Relaxed surfaces of NiMn3Sc2 (R-3m)

Miller indices refer to the conventional cell with roughly a = 5.1 Å, c = 12.4 Å. A slab's termination, or an adsorbate's site, needn't be the most stable one. Unless it was free, the lattice is the bulk crystal's, which may come from another functional.

A (0001) slab (18 Mn, 6 Ni and 12 Sc atoms), relaxed in r2SCAN:
36
Lattice="5.0649 0 0 0 8.9889 0 0 0 27.5231" pbc="T T F"
Ni 0.057 0.07 7.746
Sc 4.895 2.802 8.045
Sc 2.485 7.821 7.986
Mn 1.377 5.256 9.405
Mn 3.904 5.355 9.492
Mn 1.326 0.87 9.609
Mn 2.431 3.033 9.624
Mn 5.031 7.549 9.598
Mn 3.822 0.786 9.666
Sc 4.985 3.112 11.106
Sc 2.48 7.548 11.114
Ni 0.076 6.057 11.644
Ni 2.579 1.589 11.704
Sc 5.035 0.109 12.19
Sc 2.472 4.592 12.163
Mn 2.473 0.106 13.769
Mn 1.319 2.32 13.77
Mn 3.852 2.397 13.753
Mn 5.006 4.612 13.755
Mn 3.88 6.814 13.751
Mn 1.348 6.893 13.772
Sc 2.503 4.609 15.333
Sc 5.004 0.126 15.361
Ni 0.047 3.129 15.82
Ni 2.608 7.65 15.878
Sc 2.452 1.606 16.417
Sc 5.012 6.159 16.409
Mn 4.963 1.685 17.899
Mn 3.859 3.848 17.915
Mn 1.289 3.932 17.857
Mn 2.499 6.158 17.925
Mn 1.372 8.351 18.031
Mn 3.91 8.451 18.117
Sc 2.362 1.916 19.478
Sc 5.018 5.887 19.537
Ni 2.589 4.648 19.777

A (0001) slab (18 Mn, 6 Ni and 12 Sc atoms), relaxed in r2SCAN with the first 16 atoms held:
36
Lattice="5.0649 0 0 0 8.9889 0 0 0 27.0088" pbc="T T F"
Sc 5.012 0.132 11.143
Sc 2.479 4.626 11.143
Ni 0.041 3.145 11.658
Ni 2.573 7.64 11.658
Sc 2.479 1.664 12.172
Sc 5.012 6.159 12.172
Mn 4.995 1.685 13.762
Mn 3.866 3.891 13.751
Mn 1.334 3.972 13.772
Mn 2.463 6.179 13.762
Mn 1.334 8.386 13.751
Mn 3.866 8.467 13.772
Sc 2.479 1.705 15.351
Sc 5.012 6.199 15.351
Ni 0.041 0.224 15.865
Ni 2.573 4.718 15.865
Ni 2.648 1.529 7.717
Ni 0.116 6.024 7.717
Sc 4.982 0.106 8.009
Sc 2.449 4.601 8.009
Mn 3.887 2.418 9.529
Mn 1.354 6.913 9.529
Mn 2.483 0.115 9.596
Mn 1.312 2.344 9.582
Mn 5.015 4.61 9.596
Mn 3.844 6.838 9.582
Sc 4.977 3.2 16.411
Sc 2.445 7.695 16.411
Mn 2.442 3.249 17.901
Mn 4.974 7.744 17.901
Mn 3.852 0.917 17.974
Mn 1.327 1.034 18.013
Mn 1.32 5.412 17.974
Mn 3.86 5.528 18.013
Sc 4.879 3.232 19.406
Sc 2.347 7.726 19.406

A (10-11) slab (18 Mn, 6 Ni and 12 Sc atoms), relaxed in r2SCAN with the first 12 atoms held:
36
Lattice="5.0649 0 0 0 8.984 0 0 0 25.9968" pbc="T T F"
Sc 2.479 2.882 11.66
Sc 5.012 7.374 11.66
Mn 4.995 4.378 12.198
Mn 2.463 8.87 12.198
Sc 5.012 1.382 12.735
Sc 2.479 5.874 12.735
Ni 2.573 1.345 14.303
Mn 1.334 3.567 14.337
Mn 3.866 3.615 14.268
Ni 0.041 5.837 14.303
Mn 1.334 8.107 14.268
Mn 3.866 8.059 14.337
Sc 5 4.443 7.542
Sc 2.468 8.935 7.542
Mn 5.023 1.473 7.934
Mn 2.49 5.965 7.934
Sc 2.512 2.935 8.647
Sc 5.044 7.427 8.647
Mn 3.865 0.696 10.046
Mn 1.333 5.188 10.046
Mn 1.319 0.659 10.105
Ni 0.054 2.937 10.052
Mn 3.851 5.151 10.105
Ni 2.586 7.429 10.052
Sc 4.985 1.333 15.867
Sc 2.453 5.825 15.867
Mn 2.452 2.795 16.382
Mn 4.985 7.287 16.382
Sc 4.995 4.35 16.977
Sc 2.463 8.842 16.977
Ni 2.561 4.411 18.153
Ni 0.029 8.903 18.153
Mn 1.283 2.085 18.544
Mn 3.816 6.577 18.544
Mn 3.834 2.121 18.576
Mn 1.301 6.613 18.576

A (01-12) slab (24 Mn, 8 Ni and 16 Sc atoms), relaxed in r2SCAN:
48
Lattice="5.0649 0 0 0 10.2452 0 0 0 29.7458" pbc="T T F"
Mn 1.33 1.246 7.583
Mn 3.838 1.332 7.602
Sc 2.362 4.001 8.472
Sc 2.515 8.977 8.53
Ni 0.065 0.008 9.345
Mn 4.985 2.668 9.323
Mn 5.06 7.574 9.272
Ni 0.083 5.195 9.594
Sc 2.464 1.332 10.254
Sc 2.524 6.412 10.42
Mn 3.869 8.945 11.122
Mn 3.83 3.819 11.19
Mn 1.319 3.88 11.237
Mn 1.321 8.981 11.161
Sc 4.993 1.287 12.074
Sc 5.032 6.418 12.166
Ni 2.563 2.559 13.021
Ni 2.574 7.692 13.027
Mn 2.45 10.239 12.992
Mn 2.473 5.125 13.069
Sc 5.01 8.962 13.933
Sc 5.015 3.82 13.955
Mn 1.323 1.254 14.817
Mn 3.854 1.295 14.886
Mn 1.322 6.404 14.861
Mn 3.856 6.444 14.929
Sc 2.482 3.879 15.791
Sc 2.477 8.981 15.814
Ni 0.041 0.007 16.72
Mn 5.005 2.574 16.678
Ni 0.031 5.14 16.726
Mn 4.982 7.705 16.754
Sc 2.499 1.28 17.581
Sc 2.461 6.412 17.672
Mn 3.851 3.819 18.51
Mn 1.297 3.88 18.556
Mn 1.336 8.999 18.624
Mn 3.853 8.962 18.585
Sc 5.056 1.286 19.327
Sc 4.996 6.367 19.493
Ni 2.615 2.504 20.152
Mn 2.452 5.03 20.423
Ni 2.597 7.69 20.401
Mn 2.527 0.125 20.475
Sc 5.046 8.967 21.216
Sc 4.893 3.698 21.274
Mn 1.305 6.367 22.145
Mn 3.862 6.453 22.163

A (11-20) slab (36 Mn, 12 Ni and 24 Sc atoms, net moment 2.7 μB), relaxed in r2SCAN with the first 28 atoms held:
72
Lattice="8.9889 0 0 3.1454 8.4154 0 0 0 30.0947" pbc="T T F"
Mn 0.827 2.115 12.515
Mn 5.24 2.093 12.515
Mn 6.894 6.322 12.515
Mn 11.307 6.301 12.515
Mn 3.034 2.104 13.644
Mn 9.101 6.312 13.644
Sc 7.508 0.514 13.66
Sc 7.548 3.693 13.66
Sc 4.586 4.722 13.66
Sc 4.626 7.901 13.66
Ni 4.494 0 13.754
Ni 1.573 4.208 13.754
Mn 5.321 2.115 15.047
Mn 9.735 2.093 15.047
Mn 2.4 6.322 15.047
Mn 6.813 6.301 15.047
Sc 3.013 0.514 16.193
Mn 7.528 2.104 16.176
Sc 3.054 3.693 16.193
Sc 9.08 4.722 16.193
Mn 4.606 6.312 16.176
Sc 9.121 7.901 16.193
Ni 0 0 16.287
Ni 6.067 4.208 16.287
Mn 0.827 2.115 17.58
Mn 5.24 2.093 17.58
Mn 6.894 6.322 17.58
Mn 11.307 6.301 17.58
Mn 2.356 6.011 7.455
Mn 6.857 6.612 7.455
Sc 7.239 0.427 8.611
Mn 3.034 2.104 8.558
Sc 7.817 3.781 8.611
Mn 9.101 6.312 8.628
Sc 4.682 4.661 8.722
Sc 4.53 7.962 8.722
Ni 4.467 0.017 8.975
Ni 1.6 4.191 8.975
Mn 5.356 2.137 9.935
Mn 9.7 2.071 9.935
Mn 2.411 6.337 9.967
Mn 6.802 6.286 9.967
Mn 7.528 2.104 11.115
Mn 4.606 6.312 11.145
Sc 3.012 0.487 11.152
Sc 3.055 3.721 11.152
Ni 6.074 4.213 11.223
Sc 9.056 4.723 11.186
Sc 9.145 7.9 11.186
Ni 12.128 8.41 11.223
Sc 7.503 0.502 18.671
Mn 3.034 2.104 18.721
Sc 7.553 3.706 18.671
Sc 4.584 4.717 18.739
Sc 4.628 7.906 18.739
Mn 9.101 6.312 18.767
Ni 10.552 4.211 18.855
Ni 7.65 8.412 18.855
Mn 5.311 2.039 20.058
Mn 9.745 2.169 20.058
Mn 2.375 6.242 20.142
Mn 6.838 6.381 20.142
Ni 0.039 0.002 21.012
Ni 6.029 4.205 21.012
Mn 7.528 2.104 21.095
Sc 3.08 0.563 21.208
Sc 2.987 3.645 21.208
Sc 8.828 4.704 21.287
Sc 9.373 7.919 21.287
Mn 4.606 6.312 21.408
Mn 0.71 1.753 22.599
Mn 5.357 2.455 22.599

A (02-21) slab (30 Mn, 10 Ni and 20 Sc atoms, net moment 1.5 μB), relaxed in r2SCAN with the first 18 atoms held:
60
Lattice="8.984 0 0 -3.1471 9.8259 0 0 0 25.7504" pbc="T T F"
Sc 5.874 4.594 10.902
Sc 4.3 9.507 10.902
Ni 2.918 0.976 11.79
Ni 1.345 5.889 11.79
Sc 7.374 2.367 12.518
Sc 5.8 7.28 12.518
Mn 4.378 2.837 12.781
Mn 2.804 7.749 12.781
Mn 0.648 0.339 12.916
Mn 5.189 0.28 12.881
Mn 3.615 5.193 12.881
Mn -0.925 5.252 12.916
Sc 1.382 3.289 13.072
Sc -0.192 8.202 13.072
Ni 5.837 4.583 13.96
Ni 4.263 9.496 13.96
Sc 2.882 1.062 14.688
Sc 1.308 5.975 14.688
Ni 1.301 8.513 7.966
Sc 7.314 4.85 8.29
Sc 5.767 9.698 8.294
Mn 6.051 0.564 8.445
Mn 0.628 2.878 8.502
Mn 4.479 5.498 8.463
Mn -0.946 7.805 8.523
Mn 5.166 2.928 8.608
Mn 3.57 7.842 8.631
Sc 3.002 0.909 8.798
Sc 1.416 5.906 8.803
Ni 7.395 2.323 9.669
Ni 5.834 7.213 9.683
Sc 2.848 3.648 10.409
Sc 1.278 8.57 10.427
Mn -0.089 4.149 10.582
Mn -1.698 9.047 10.628
Mn 0.692 1.571 10.655
Mn 5.134 1.626 10.738
Mn -0.896 6.483 10.674
Mn 3.57 6.519 10.748
Mn -0.081 1.524 14.993
Mn -1.699 6.414 15.016
Mn -0.86 3.907 15.057
Mn 3.611 3.983 15.071
Mn -2.466 8.817 15.067
Mn 2.038 8.872 15.081
Sc 5.888 1.987 15.185
Sc 4.311 6.889 15.174
Ni 1.373 3.294 16.141
Ni -0.218 8.157 16.171
Sc 5.848 4.611 16.848
Sc 4.245 9.624 16.8
Mn 4.308 0.173 17.14
Mn 2.733 5.104 17.103
Mn 3.582 2.575 17.174
Mn 2.025 7.467 17.158
Sc 1.396 0.666 17.3
Mn -0.813 2.689 17.316
Sc -0.173 5.609 17.327
Mn 6.538 7.551 17.31
Ni 5.897 1.998 17.661

A (11-23) slab (30 Mn, 10 Ni and 20 Sc atoms, net moment 1 μB), relaxed in r2SCAN with the first 18 atoms held:
60
Lattice="8.9537 0 0 3.221 9.7975 0 0 0 25.8188" pbc="T T F"
Sc 0.638 1.151 10.958
Sc 2.249 6.05 10.958
Mn 6.782 4.649 11.818
Mn 8.392 9.547 11.818
Sc 2.159 3.394 12.62
Sc 3.77 8.293 12.62
Ni 7.361 0.427 12.922
Mn 2.822 0.504 12.874
Ni 8.972 5.325 12.922
Mn 4.433 5.403 12.874
Mn 8.149 2.845 12.957
Mn 9.76 7.744 12.957
Sc 5.114 2.489 13.142
Sc 6.724 7.388 13.142
Mn 0.693 1.088 14.001
Mn 2.304 5.987 14.001
Sc 6.635 4.733 14.804
Sc 8.246 9.632 14.804
Mn 8.521 6.943 7.493
Sc 2.089 0.777 8.294
Sc 3.711 5.701 8.297
Mn 8.054 0.169 8.526
Mn 4.511 2.699 8.463
Mn 9.795 4.994 8.538
Mn 6.085 7.661 8.466
Sc 6.757 4.654 8.809
Ni 10.542 7.421 8.821
Ni 8.928 2.484 8.887
Sc 8.254 9.55 8.866
Mn 2.33 3.306 9.594
Mn 3.9 8.236 9.599
Sc 8.244 6.926 10.434
Sc 6.644 2.026 10.491
Mn 3.686 1.526 10.724
Ni 4.556 3.993 10.655
Mn 8.91 4.074 10.701
Mn 5.286 6.429 10.727
Ni 6.116 8.909 10.692
Mn 10.521 8.946 10.726
Mn 7.327 1.818 15.028
Mn 8.929 6.715 15.011
Ni 2.903 1.715 15.209
Mn 3.658 4.223 15.225
Ni 4.497 6.618 15.201
Mn 5.27 9.108 15.203
Sc 9.589 3.857 15.345
Sc 11.203 8.731 15.31
Mn 6.741 7.352 16.122
Mn 5.158 2.443 16.178
Sc 0.547 1.181 16.856
Ni 8.923 8.256 16.926
Ni 7.423 3.278 16.998
Sc 2.046 6.154 16.98
Mn 2.768 3.137 17.306
Mn 4.364 8.012 17.308
Mn 6.607 0.71 17.379
Mn 8.104 5.735 17.383
Sc 3.638 0.208 17.48
Sc 5.24 5.03 17.507
Mn 9.403 3.77 18.345

A (01-15) slab (30 Mn, 10 Ni and 20 Sc atoms), relaxed in r2SCAN with the first 22 atoms held:
60
Lattice="8.9537 0 0 -3.2259 9.8003 0 0 0 24.9563" pbc="T T F"
Ni 1.585 0.429 10.712
Mn 6.124 0.507 10.665
Mn 5.273 2.834 10.724
Ni -0.028 5.329 10.712
Mn 4.511 5.407 10.665
Mn 3.66 7.734 10.724
Sc -0.645 2.507 10.957
Sc -2.258 7.408 10.957
Mn 3.775 1.107 11.816
Mn 2.162 6.007 11.816
Sc 6.784 4.723 12.57
Sc 5.171 9.623 12.57
Mn 1.646 1.846 12.848
Mn 0.033 6.747 12.848
Ni 6.061 1.769 12.896
Mn 0.795 4.173 12.907
Ni 4.448 6.669 12.896
Mn -0.818 9.073 12.907
Sc 3.83 3.847 13.14
Sc 2.217 8.747 13.14
Mn -0.703 2.446 13.999
Mn -2.316 7.346 13.999
Mn 2.39 3.314 7.449
Mn 0.777 8.214 7.449
Sc 6.75 2.044 8.242
Sc 5.137 6.944 8.242
Mn 0.787 1.486 8.538
Mn -0.826 6.386 8.538
Mn 0.106 4.03 8.58
Mn -1.506 8.93 8.58
Ni 4.356 3.908 8.71
Ni 2.743 8.808 8.71
Sc 3.833 1.11 8.905
Sc 2.22 6.01 8.905
Mn 6.646 4.654 9.608
Mn 5.033 9.554 9.608
Sc 2.32 3.367 10.415
Sc 0.707 8.267 10.415
Sc 3.918 1.178 14.775
Sc 2.305 6.078 14.775
Mn 6.11 3.156 15.012
Mn 4.497 8.056 15.012
Mn 6.871 0.646 15.098
Mn 5.258 5.546 15.098
Ni 1.497 3.093 15.158
Ni -0.116 7.993 15.158
Sc 0.935 0.277 15.279
Sc -0.678 5.177 15.279
Mn 3.815 3.843 16.26
Mn 2.202 8.743 16.26
Sc -0.567 2.503 16.906
Sc -2.18 7.403 16.906
Ni 6.301 4.46 17.015
Ni 4.688 9.36 17.015
Mn 2.418 1.99 17.228
Mn 1.618 4.577 17.205
Mn 0.805 6.89 17.228
Mn 0.006 9.477 17.205
Sc 5.442 1.736 17.419
Sc 3.829 6.636 17.419

A (21-31) slab (42 Mn, 14 Ni and 28 Sc atoms), relaxed in r2SCAN with the first 30 atoms held:
84
Lattice="10.3134 0 0 -2.4325 11.0877 0 0 0 26.3321" pbc="T T F"
Mn 1.11 0.361 11.556
Mn 6.267 0.361 11.556
Ni -0.052 5.816 11.593
Mn 2.561 5.792 11.566
Ni 5.105 5.816 11.593
Mn 7.717 5.792 11.566
Sc -1.374 8.511 12.181
Sc 3.783 8.511 12.181
Mn 3.762 3.755 12.476
Mn 8.919 3.755 12.476
Sc 1.232 10.279 12.618
Sc 6.389 10.279 12.618
Mn -0.109 1.711 13.241
Mn 5.048 1.711 13.241
Mn 1.165 7.367 13.232
Mn 6.321 7.367 13.232
Ni 2.435 1.734 13.268
Ni 7.592 1.734 13.268
Sc 1.113 4.429 13.856
Sc 6.27 4.429 13.856
Mn -1.34 10.762 14.151
Mn 3.817 10.762 14.151
Sc 3.72 6.197 14.293
Sc 8.876 6.197 14.293
Mn 3.652 3.286 14.907
Mn 8.809 3.286 14.907
Mn -0.054 8.717 14.916
Ni 2.49 8.74 14.943
Mn 5.103 8.717 14.916
Ni 7.647 8.74 14.943
Mn 3.649 4.831 7.453
Mn 8.805 4.831 7.453
Sc 3.77 0.388 7.775
Sc 8.927 0.388 7.775
Mn 1.277 8.442 8.146
Mn 6.433 8.442 8.146
Mn 0.103 2.844 8.199
Mn 5.26 2.844 8.199
Ni 2.632 2.763 8.508
Ni 7.788 2.763 8.508
Sc 1.121 5.54 8.942
Sc 6.278 5.54 8.942
Mn 1.201 0.808 9.107
Mn 6.357 0.808 9.107
Sc -1.381 7.419 9.302
Sc 3.776 7.419 9.302
Mn 3.795 4.426 9.902
Mn 8.952 4.426 9.902
Mn 0.042 9.883 9.858
Ni 2.551 9.935 9.932
Mn 5.199 9.883 9.858
Ni 7.707 9.935 9.932
Sc 3.722 1.503 10.56
Sc 8.879 1.503 10.56
Mn 1.25 7.836 10.752
Mn 6.407 7.836 10.752
Sc 1.18 3.266 10.983
Sc 6.336 3.266 10.983
Sc 3.611 0.339 15.504
Sc 8.768 0.339 15.504
Mn 1.164 6.706 15.83
Mn 6.321 6.706 15.83
Sc 1.099 2.107 15.918
Sc 6.256 2.107 15.918
Ni -0.086 4.602 16.58
Ni 5.071 4.602 16.58
Mn 2.486 4.658 16.615
Mn 7.643 4.658 16.615
Mn -1.489 10.23 16.601
Mn 3.668 10.23 16.601
Sc -1.537 7.335 17.113
Sc 3.62 7.335 17.113
Mn 3.747 2.646 17.479
Mn 8.904 2.646 17.479
Sc 0.965 9.236 17.634
Sc 6.122 9.236 17.634
Ni 2.321 0.758 17.919
Ni 7.477 0.758 17.919
Mn 0.902 6.22 18.205
Mn 6.059 6.22 18.205
Mn 4.973 0.617 18.291
Mn 10.13 0.617 18.291
Sc 1.171 3.249 18.685
Sc 6.328 3.249 18.685

A (10-17) slab (42 Mn, 14 Ni and 28 Sc atoms), relaxed in r2SCAN:
84
Lattice="5.0649 0 0 0 22.7378 0 0 0 26.5439" pbc="T T F"
Mn 2.554 2.587 7.393
Sc 4.91 8.855 7.809
Sc 2.353 20.273 7.795
Mn 3.857 0.286 8.242
Mn 1.344 0.422 8.242
Mn 1.359 11.669 8.22
Mn 3.938 11.822 8.331
Ni 0.028 5.931 8.545
Ni 2.552 17.281 8.553
Sc 2.507 14.417 8.941
Sc 0.018 3.079 8.971
Sc 2.497 5.034 9.245
Mn 2.449 9.667 9.183
Mn 4.973 21.031 9.2
Sc 5 16.354 9.255
Ni 2.655 1.971 9.842
Mn 1.318 7.606 9.941
Ni 0.138 13.282 9.882
Mn 3.85 18.967 9.923
Mn 3.847 7.55 10.024
Mn 1.307 18.908 10.008
Sc 2.452 21.608 10.541
Sc 4.984 10.22 10.56
Mn 5.01 5.461 10.849
Mn 2.476 16.797 10.812
Sc 5.011 0.689 10.971
Sc 2.453 12.048 10.964
Mn 3.908 14.701 11.545
Mn 1.367 3.353 11.6
Mn 3.877 3.427 11.584
Ni 2.574 9.054 11.643
Mn 1.354 14.775 11.57
Ni 0.045 20.415 11.644
Sc 5.018 17.43 12.243
Sc 2.488 6.081 12.268
Mn 2.475 1.291 12.402
Mn 5.005 12.649 12.4
Sc 5.025 7.868 12.676
Sc 2.491 19.235 12.653
Ni 0.061 4.885 13.284
Mn 1.318 10.526 13.292
Mn 3.851 10.603 13.252
Ni 2.593 16.244 13.261
Mn 3.848 21.898 13.291
Mn 1.316 21.969 13.254
Sc 5.024 1.894 13.891
Sc 2.492 13.261 13.868
Mn 2.473 8.48 14.144
Mn 5.008 19.838 14.142
Sc 2.485 3.699 14.301
Sc 5.021 15.048 14.276
Ni 2.577 0.714 14.9
Ni 0.041 12.075 14.901
Mn 3.9 17.776 14.944
Mn 1.375 6.428 15
Mn 3.887 6.354 14.974
Mn 1.345 17.702 14.96
Sc 4.986 9.081 15.58
Sc 2.479 20.44 15.573
Mn 5.008 4.332 15.732
Mn 2.478 15.668 15.695
Sc 2.451 10.908 15.984
Sc 4.985 22.259 16.003
Mn 3.84 2.221 16.537
Mn 1.314 13.579 16.52
Mn 1.318 2.162 16.621
Mn 3.85 13.523 16.603
Ni 2.67 7.847 16.662
Ni 0.122 19.158 16.702
Mn 2.44 0.098 17.344
Sc 2.468 4.775 17.289
Sc 5.029 16.095 17.299
Mn 4.981 11.462 17.362
Sc 5.04 6.712 17.603
Sc 2.55 18.05 17.573
Ni 0.019 3.848 17.992
Ni 2.56 15.197 17.999
Mn 1.406 9.307 18.214
Mn 3.891 9.46 18.324
Mn 3.877 20.707 18.302
Mn 1.325 20.843 18.302
Sc 4.885 0.856 18.75
Sc 2.377 12.274 18.735
Mn 0.021 18.542 19.151

A (10-14) slab (18 Mn, 6 Ni and 12 Sc atoms, net moment 1.3 μB), relaxed in r2SCAN with the first 12 atoms held:
36
Lattice="5.0649 0 0 0 7.3834 0 0 0 29.0015" pbc="T T F"
Mn 2.463 3.689 12.573
Ni 0.041 7.38 12.573
Mn 1.334 1.882 13.839
Sc 2.479 6.456 13.839
Mn 3.866 1.803 13.868
Sc 5.012 4.611 13.867
Ni 2.573 3.687 15.134
Mn 4.995 7.379 15.134
Sc 2.479 0.918 16.429
Sc 5.012 2.763 16.401
Mn 1.334 5.493 16.429
Mn 3.866 5.572 16.4
Mn 2.483 3.809 7.361
Ni 5.057 7.114 7.772
Mn 1.287 1.876 8.631
Mn 3.823 1.827 8.742
Sc 2.456 6.534 8.701
Sc 5.041 4.623 8.814
Ni 2.61 3.76 9.892
Mn 5.002 0.015 10.073
Sc 2.471 0.92 11.299
Sc 5.021 2.767 11.294
Mn 1.339 5.503 11.318
Mn 3.856 5.573 11.276
Mn 2.465 3.685 17.707
Ni 0.049 7.376 17.7
Sc 4.997 4.63 18.931
Mn 3.876 1.792 18.999
Mn 1.343 1.876 18.984
Sc 2.477 6.482 18.959
Mn 5.016 0.006 20.265
Ni 2.664 3.628 20.283
Sc 2.432 0.854 21.443
Sc 5.042 2.839 21.366
Mn 1.442 5.385 21.511
Mn 3.932 5.553 21.525

A (20-25) slab (42 Mn, 14 Ni and 28 Sc atoms), relaxed in r2SCAN:
84
Lattice="5.0649 0 0 0 22.732 0 0 0 26.5469" pbc="T T F"
Sc 0.452 4.753 7.803
Sc 2.963 16.232 7.841
Ni 5.048 22.505 7.869
Mn 3.804 2.142 8.227
Mn 4.997 7.747 8.196
Mn 1.347 13.595 8.248
Mn 2.5 19.207 8.248
Mn 1.282 2.016 8.265
Mn 3.91 13.566 8.252
Sc 4.947 10.838 8.874
Sc 2.465 22.15 8.91
Ni 2.503 4.009 9.248
Ni 0.031 15.489 9.267
Sc 2.485 8.876 9.395
Sc 5.022 20.309 9.427
Mn 3.798 6.174 9.761
Mn 1.286 17.627 9.84
Mn 2.422 11.958 9.889
Mn 4.95 0.583 10.02
Mn 1.28 6.219 9.988
Mn 3.823 17.645 10.046
Sc 4.98 3.517 10.563
Ni 0.046 8.345 10.637
Sc 2.457 14.943 10.594
Ni 2.585 19.753 10.715
Sc 2.436 1.737 11.031
Sc 4.986 13.124 10.979
Mn 1.285 10.459 11.499
Mn 2.441 4.746 11.612
Mn 3.823 10.395 11.552
Mn 3.826 21.817 11.628
Mn 4.982 16.155 11.655
Mn 1.31 21.769 11.673
Sc 2.464 7.715 12.21
Sc 5.002 19.097 12.293
Ni 2.564 12.512 12.396
Ni 0.022 1.139 12.481
Sc 4.981 5.938 12.618
Sc 2.45 17.322 12.704
Mn 1.3 3.274 13.249
Mn 4.968 8.919 13.219
Mn 3.844 14.642 13.248
Mn 3.832 3.202 13.299
Mn 1.311 14.566 13.299
Mn 2.435 20.289 13.328
Sc 4.983 11.885 13.843
Sc 2.449 0.538 13.929
Ni 2.554 5.336 14.066
Ni 0.031 16.696 14.151
Sc 2.47 10.11 14.254
Sc 4.996 21.493 14.338
Mn 4.973 1.729 14.935
Mn 1.294 7.39 14.92
Mn 3.842 7.438 14.874
Mn 2.45 13.053 14.892
Mn 3.817 18.749 15.048
Mn 1.29 18.813 14.996
Sc 4.968 4.738 15.516
Sc 2.454 16.084 15.568
Ni 0.052 9.454 15.833
Ni 2.578 20.862 15.911
Sc 2.447 2.959 15.984
Sc 4.99 14.265 15.953
Mn 2.417 5.893 16.527
Mn 1.291 11.563 16.501
Mn 3.812 0.257 16.559
Mn 3.818 11.581 16.707
Mn 4.954 17.249 16.658
Mn 1.265 0.302 16.787
Sc 2.489 8.898 17.121
Sc 5.017 20.332 17.152
Ni 5.035 2.467 17.3
Ni 2.563 13.719 17.279
Sc 4.997 7.057 17.637
Sc 2.414 18.369 17.673
Mn 1.271 4.333 18.32
Mn 3.814 4.46 18.282
Mn 5.032 10.001 18.299
Mn 1.377 15.642 18.295
Mn 3.88 15.612 18.3
Mn 2.465 21.46 18.351
Sc 2.983 1.723 18.744
Ni 2.516 6.703 18.678
Sc 0.432 12.976 18.707

A (11-26) slab (24 Mn, 8 Ni and 16 Sc atoms, net moment 0.9 μB), relaxed in r2SCAN with the first 16 atoms held:
48
Lattice="7.2038 0 0 3.6457 8.2163 0 0 0 27.7756" pbc="T T F"
Sc 6.166 0.605 11.849
Mn 5.297 7.606 12.234
Ni 7.154 3.463 12.305
Sc 8.01 6.38 12.64
Mn 3.56 1.046 13.139
Mn 5.362 5.074 13.123
Sc 2.566 3.923 13.467
Mn 5.255 2.708 13.853
Ni 3.553 6.781 13.923
Sc 0.763 1.482 14.259
Mn 5.32 0.176 14.741
Mn 7.163 4.364 14.758
Sc 6.169 7.241 15.086
Ni 3.511 1.883 15.541
Mn 8.858 6.026 15.471
Sc 4.367 4.8 15.877
Ni 7.42 2.034 7.775
Sc 8.388 4.674 7.915
Mn 5.413 3.644 8.212
Mn 7.265 7.442 8.258
Sc 2.652 2.106 8.801
Mn 5.336 1.034 8.984
Ni 3.601 4.907 9.273
Sc 4.309 7.839 9.268
Mn 7.224 2.665 9.933
Mn 8.994 6.69 9.912
Sc 6.242 5.546 10.289
Ni 3.52 0.163 10.639
Mn 8.896 4.281 10.67
Sc 4.415 3.096 11.051
Mn 1.738 1.744 11.522
Mn 3.606 5.969 11.524
Mn 3.56 7.677 16.35
Mn 1.713 3.513 16.394
Sc 6.105 2.308 16.661
Mn 1.618 1.124 17.095
Ni 7.174 5.185 17.182
Sc 7.931 8.076 17.53
Mn 3.472 2.741 18.043
Mn 5.287 6.802 17.987
Sc 2.625 5.687 18.254
Mn 5.276 4.392 18.62
Ni 6.997 0.377 18.671
Sc 7.827 3.141 19.07
Mn 5.252 1.9 19.598
Mn 7.187 6.026 19.552
Sc 2.205 0.509 19.827
Mn 9.05 7.719 20.329
